Relaxed structures: SnBiSe3

Biaxial strain was applied to SnBiSe3 in the (0001) plane. Positive strain is tensile. Indices refer to the conventional cell of the ordered crystal (R-3). The atoms and the rest of the lattice relaxed, so that the only stress is the imposed one.

SnBiSe3 (R-3), relaxed in rev-vdW-DF2 (VASP):
{"group": "R-3", "cell": {"a": 7.08, "c": 20.305}, "sites": [["Bi", "6c", 0, 0, 0.1669], ["Se", "18f", 0.0029, 0.6446, 0.4036], ["Sn", "6c", 0, 0, 0.4324]]}

SnBiSe3 (R-3), relaxed in vdW-DF2 (VASP):
{"group": "R-3", "cell": {"a": 7.377, "c": 21.327}, "sites": [["Bi", "6c", 0, 0, 0.1687], ["Se", "18f", 0.0001, 0.3534, 0.4067], ["Sn", "6c", 0, 0, 0.4337]]}

SnBiSe3 (R-3), -1.6% biaxial strain in the (0001) plane, relaxed in HSE06+D3 (VASP):
{"group": "R-3", "cell": {"a": 6.911, "c": 21.302}, "sites": [["Bi", "6c", 0, 0, 0.1679], ["Se", "18f", 0.0018, 0.6441, 0.4082], ["Sn", "6c", 0, 0, 0.4363]]}

SnBiSe3 (R-3), -1.6% biaxial strain in the (0001) plane, relaxed in rev-vdW-DF2 (VASP):
{"group": "R-3", "cell": {"a": 6.967, "c": 20.619}, "sites": [["Bi", "6c", 0, 0, 0.167], ["Se", "18f", 0.0027, 0.6415, 0.4034], ["Sn", "6c", 0, 0, 0.4333]]}

SnBiSe3 (R-3), -1.6% biaxial strain in the (0001) plane, relaxed in r2SCAN+D3(BJ) (VASP):
{"group": "R-3", "cell": {"a": 6.918, "c": 20.883}, "sites": [["Bi", "6c", 0, 0, 0.167], ["Se", "18f", 0.0031, 0.359, 0.4057], ["Sn", "6c", 0, 0, 0.4348]]}

SnBiSe3 (R-3), -1.6% biaxial strain in the (0001) plane, relaxed in vdW-DF2 (VASP):
{"group": "R-3", "cell": {"a": 7.259, "c": 21.653}, "sites": [["Bi", "6c", 0, 0, 0.1691], ["Se", "18f", 0.0006, 0.3563, 0.5934], ["Sn", "6c", 0, 0, 0.4346]]}

SnBiSe3 (R-3), -0.8% biaxial strain in the (0001) plane, relaxed in HSE06+D3 (VASP):
{"group": "R-3", "cell": {"a": 6.968, "c": 21.148}, "sites": [["Bi", "6c", 0, 0, 0.1677], ["Se", "18f", 0.0024, 0.3564, 0.4083], ["Sn", "6c", 0, 0, 0.4359]]}

SnBiSe3 (R-3), -0.8% biaxial strain in the (0001) plane, relaxed in rev-vdW-DF2 (VASP):
{"group": "R-3", "cell": {"a": 7.024, "c": 20.463}, "sites": [["Bi", "6c", 0, 0, 0.1669], ["Se", "18f", 0.0029, 0.6431, 0.4035], ["Sn", "6c", 0, 0, 0.4329]]}

SnBiSe3 (R-3), -0.8% biaxial strain in the (0001) plane, relaxed in r2SCAN+D3(BJ) (VASP):
{"group": "R-3", "cell": {"a": 6.974, "c": 20.733}, "sites": [["Bi", "6c", 0, 0, 0.1668], ["Se", "18f", 0.0036, 0.3577, 0.4058], ["Sn", "6c", 0, 0, 0.4344]]}

SnBiSe3 (R-3), -0.8% biaxial strain in the (0001) plane, relaxed in vdW-DF2 (VASP):
{"group": "R-3", "cell": {"a": 7.318, "c": 21.492}, "sites": [["Bi", "6c", 0, 0, 0.1689], ["Se", "18f", 0.0002, 0.6455, 0.5934], ["Sn", "6c", 0, 0, 0.4341]]}

SnBiSe3 (R-3), +0.8% biaxial strain in the (0001) plane, relaxed in HSE06+D3 (VASP):
{"group": "R-3", "cell": {"a": 7.08, "c": 20.839}, "sites": [["Bi", "6c", 0, 0, 0.1673], ["Se", "18f", 0.0036, 0.6497, 0.4085], ["Sn", "6c", 0, 0, 0.4351]]}

SnBiSe3 (R-3), +0.8% biaxial strain in the (0001) plane, relaxed in rev-vdW-DF2 (VASP):
{"group": "R-3", "cell": {"a": 7.137, "c": 20.141}, "sites": [["Bi", "6c", 0, 0, 0.1669], ["Se", "18f", 0.0029, 0.3568, 0.4036], ["Sn", "6c", 0, 0, 0.4319]]}

SnBiSe3 (R-3), +0.8% biaxial strain in the (0001) plane, relaxed in r2SCAN+D3(BJ) (VASP):
{"group": "R-3", "cell": {"a": 7.087, "c": 20.436}, "sites": [["Bi", "6c", 0, 0, 0.1666], ["Se", "18f", 0.0041, 0.6492, 0.406], ["Sn", "6c", 0, 0, 0.4335]]}

SnBiSe3 (R-3), +0.8% biaxial strain in the (0001) plane, relaxed in vdW-DF2 (VASP):
{"group": "R-3", "cell": {"a": 7.436, "c": 21.165}, "sites": [["Bi", "6c", 0, 0, 0.1686], ["Se", "18f", 0.0004, 0.6482, 0.4067], ["Sn", "6c", 0, 0, 0.4332]]}

SnBiSe3 (R-3), +1.6% biaxial strain in the (0001) plane, relaxed in HSE06+D3 (VASP):
{"group": "R-3", "cell": {"a": 7.136, "c": 20.682}, "sites": [["Bi", "6c", 0, 0, 0.1673], ["Se", "18f", 0.0041, 0.6515, 0.4086], ["Sn", "6c", 0, 0, 0.4347]]}

SnBiSe3 (R-3), +1.6% biaxial strain in the (0001) plane, relaxed in rev-vdW-DF2 (VASP):
{"group": "R-3", "cell": {"a": 7.194, "c": 19.975}, "sites": [["Bi", "6c", 0, 0, 0.1669], ["Se", "18f", 0.0029, 0.6475, 0.4037], ["Sn", "6c", 0, 0, 0.4314]]}

SnBiSe3 (R-3), +1.6% biaxial strain in the (0001) plane, relaxed in r2SCAN+D3(BJ) (VASP):
{"group": "R-3", "cell": {"a": 7.143, "c": 20.285}, "sites": [["Bi", "6c", 0, 0, 0.1666], ["Se", "18f", 0.0044, 0.6507, 0.4061], ["Sn", "6c", 0, 0, 0.4331]]}

SnBiSe3 (R-3), +1.6% biaxial strain in the (0001) plane, relaxed in vdW-DF2 (VASP):
{"group": "R-3", "cell": {"a": 7.495, "c": 21.002}, "sites": [["Bi", "6c", 0, 0, 0.1684], ["Se", "18f", 0.0006, 0.3511, 0.4067], ["Sn", "6c", 0, 0, 0.4327]]}

SnBiSe3 (R-3), +1.6% biaxial strain in the (0001) plane, other dimensions held, relaxed in HSE06+D3 (VASP):
{"group": "R-3", "cell": {"a": 7.136, "c": 20.943}, "sites": [["Bi", "6c", 0, 0, 0.1675], ["Se", "18f", 0.0039, 0.6514, 0.4096], ["Sn", "6c", 0, 0, 0.4355]]}

SnBiSe3 (R-3), +1.6% biaxial strain in the (0001) plane, other dimensions held, relaxed in rev-vdW-DF2 (VASP):
{"group": "R-3", "cell": {"a": 7.194, "c": 20.304}, "sites": [["Bi", "6c", 0, 0, 0.167], ["Se", "18f", 0.0029, 0.6476, 0.4049], ["Sn", "6c", 0, 0, 0.4324]]}

SnBiSe3 (R-3), +1.6% biaxial strain in the (0001) plane, other dimensions held, relaxed in r2SCAN+D3(BJ) (VASP):
{"group": "R-3", "cell": {"a": 7.143, "c": 20.584}, "sites": [["Bi", "6c", 0, 0, 0.1669], ["Se", "18f", 0.0042, 0.6506, 0.4072], ["Sn", "6c", 0, 0, 0.434]]}

SnBiSe3 (R-3), +1.6% biaxial strain in the (0001) plane, other dimensions held, relaxed in vdW-DF2 (VASP):
{"group": "R-3", "cell": {"a": 7.495, "c": 21.33}, "sites": [["Bi", "6c", 0, 0, 0.1687], ["Se", "18f", 0.0006, 0.3511, 0.4078], ["Sn", "6c", 0, 0, 0.4337]]}
